Relaxed structures: Si0.09375Ge0.90625/GaAs0.75Sb0.25 on In0.125Ga0.875As(110)

Each layer is strained to the substrate's lattice, and an alloy is one quasirandom cell.

Bulk Si0.09375Ge0.90625, strained in its (110) plane (29 Ge and 3 Si atoms), relaxed in r2SCAN+rVV10:
32
Lattice="8.0681 0 0 0 11.41 0 0 0 7.9142" pbc="T T T"
Si 0.005 0.023 1.011
Ge 4.029 -0.001 0.986
Ge 2.013 4.255 0.966
Ge 6.055 4.279 0.992
Ge 0.004 5.691 0.985
Ge 4.03 5.686 0.99
Ge 1.985 10.019 0.994
Ge 6.083 10.026 0.99
Si 0.001 1.409 2.942
Ge 4.034 1.433 2.967
Ge 1.986 2.816 2.963
Ge 6.083 2.817 2.962
Ge 0.004 7.131 2.968
Ge 4.03 7.138 2.963
Ge 2.012 8.557 2.964
Ge 6.056 8.558 2.964
Ge 0.004 0.022 4.924
Ge 6.06 4.272 4.942
Ge 4.03 5.686 4.946
Ge 2.012 9.997 4.942
Ge 6.056 10.003 4.947
Ge 4.029 0 4.95
Ge 2.009 4.249 4.969
Ge 0.004 5.691 4.951
Ge 4.005 1.455 6.926
Si 2.013 2.842 6.929
Ge 6.055 2.84 6.929
Ge 0 7.138 6.925
Ge 4.034 7.144 6.93
Ge 2.008 8.565 6.93
Ge 6.06 8.564 6.93
Ge 0.028 1.435 6.952

A superlattice of the two layers (24 As, 32 Ga, 58 Ge, 8 Sb and 6 Si atoms), relaxed in r2SCAN:
128
Lattice="8.0681 0 0 0 11.41 0 0 0 32.2449" pbc="T T T"
Si 0.006 0.098 1.048
Ge 1.989 4.284 0.988
Ge 6.079 4.28 1.024
Ge 1.962 10.094 1.012
Ge 6.107 10.085 0.978
Ge 0 5.703 1.118
Ge 4.034 5.653 1.088
Ge 4.031 11.395 1.136
Ge 4.038 1.517 3.027
Si 8.066 1.495 2.968
Ge 1.983 2.883 3.003
Ge 6.086 2.89 3.028
Ge 0 7.209 3.031
Ge 4.035 7.208 2.984
Ge 2.006 8.62 2.974
Ge 6.063 8.632 2.971
Ge 0.007 0.077 4.933
Ge 4.028 0.064 4.992
Ge 2.011 4.318 5.008
Ge 6.056 4.345 4.997
Ge 0.004 5.755 5
Ge 4.029 5.761 4.979
Ge 2.016 10.053 4.965
Ge 6.053 10.066 4.97
Ge 0.029 1.496 6.966
Ge 4.003 1.519 6.966
Si 2.012 2.907 6.968
Ge 6.054 2.902 6.973
Ge 0.001 7.206 6.968
Ge 4.033 7.213 6.964
Ge 2.008 8.632 6.967
Ge 6.06 8.632 6.965
Si 0.005 0.09 8.944
Ge 4.029 0.063 8.937
Ge 2.012 4.317 8.926
Ge 4.03 5.749 8.935
Ge 0.004 5.755 8.937
Ge 1.983 10.086 8.949
Ge 6.085 10.093 8.945
Ge 6.056 4.34 8.952
Si 0.001 1.468 10.875
Ge 4.033 1.494 10.914
Ge 1.983 2.876 10.927
Ge 6.085 2.874 10.92
Ge 0.004 7.195 10.918
Ge 4.029 7.204 10.906
Ge 2.011 8.623 10.924
Ge 6.056 8.625 10.928
Ge 0.006 0.096 12.862
Ge 4.027 0.075 12.903
Ge 2.008 4.315 12.937
Ge 6.058 4.344 12.89
Ge 4.028 5.749 12.881
Ge 0.004 5.759 12.898
Ge 2.012 10.067 12.909
Ge 6.055 10.078 12.919
Ge 6.049 2.866 14.843
Ge 2.014 8.551 14.849
Ge 0.032 1.479 14.9
Ge 3.999 1.481 14.905
Si 2.016 2.875 14.881
Ge 4.037 7.143 14.897
Ge 8.064 7.146 14.906
Ge 6.053 8.565 14.861
Ga 0.001 5.661 16.832
Ga 4.032 5.675 16.845
Ga 0.011 11.361 16.821
Ga 4.023 11.368 16.807
As 2.019 4.213 16.873
As 6.048 4.23 16.882
As 2.021 9.934 16.877
As 6.047 9.942 16.902
As 4.015 1.312 18.834
Ga 6.051 2.664 18.774
As 0.021 7.082 18.833
As 0.015 1.31 18.864
Ga 2.012 2.738 18.866
As 4.013 7.077 18.871
Ga 2.011 8.502 18.877
Ga 6.057 8.47 18.896
Ga 3.936 5.638 20.834
Ga 0.089 5.676 20.798
Ga 4.037 11.304 20.812
As 1.992 4.175 20.871
Sb 6.066 4.177 20.874
As 6.069 9.943 20.883
As 2 9.95 20.884
Ga 8.067 11.385 20.922
As 0.021 1.332 23.011
Sb 4.027 1.331 22.985
Ga 1.935 2.86 22.974
Sb 0.016 7.078 22.983
Sb 4.017 7.079 22.991
Ga 2.016 8.682 22.986
Ga 6.051 8.655 22.97
Ga 6.15 2.795 23.072
As 2.002 4.178 25.063
As 6.068 4.18 25.081
Ga 0.005 5.591 25.131
Ga 4.03 5.57 25.119
As 2.003 9.936 25.071
As 6.066 9.933 25.066
Ga 4.023 11.28 25.128
Ga 0.014 11.352 25.063
Ga 6.053 2.676 26.999
Ga 2.006 8.489 27.047
As 0.013 1.33 27.081
As 4.019 1.331 27.063
Ga 2.011 2.746 27.058
As 0.015 7.081 27.06
As 4.019 7.071 27.066
Ga 6.063 8.47 27.059
Ga 0.09 5.661 29.02
Ga 4.035 11.292 29.022
As 1.997 4.17 29.065
Sb 6.062 4.173 29.102
Ga 3.936 5.644 29.051
As 2.006 9.929 29.057
As 6.063 9.927 29.051
Ga 0 11.351 29.116
As 0.022 1.339 31.215
Sb 4.023 1.375 31.174
Ga 1.923 2.917 31.202
Sb 0.022 7.137 31.168
Sb 4.012 7.15 31.181
Ga 6.059 8.731 31.192
Ga 2.01 8.775 31.223
Ga 6.158 2.831 31.325
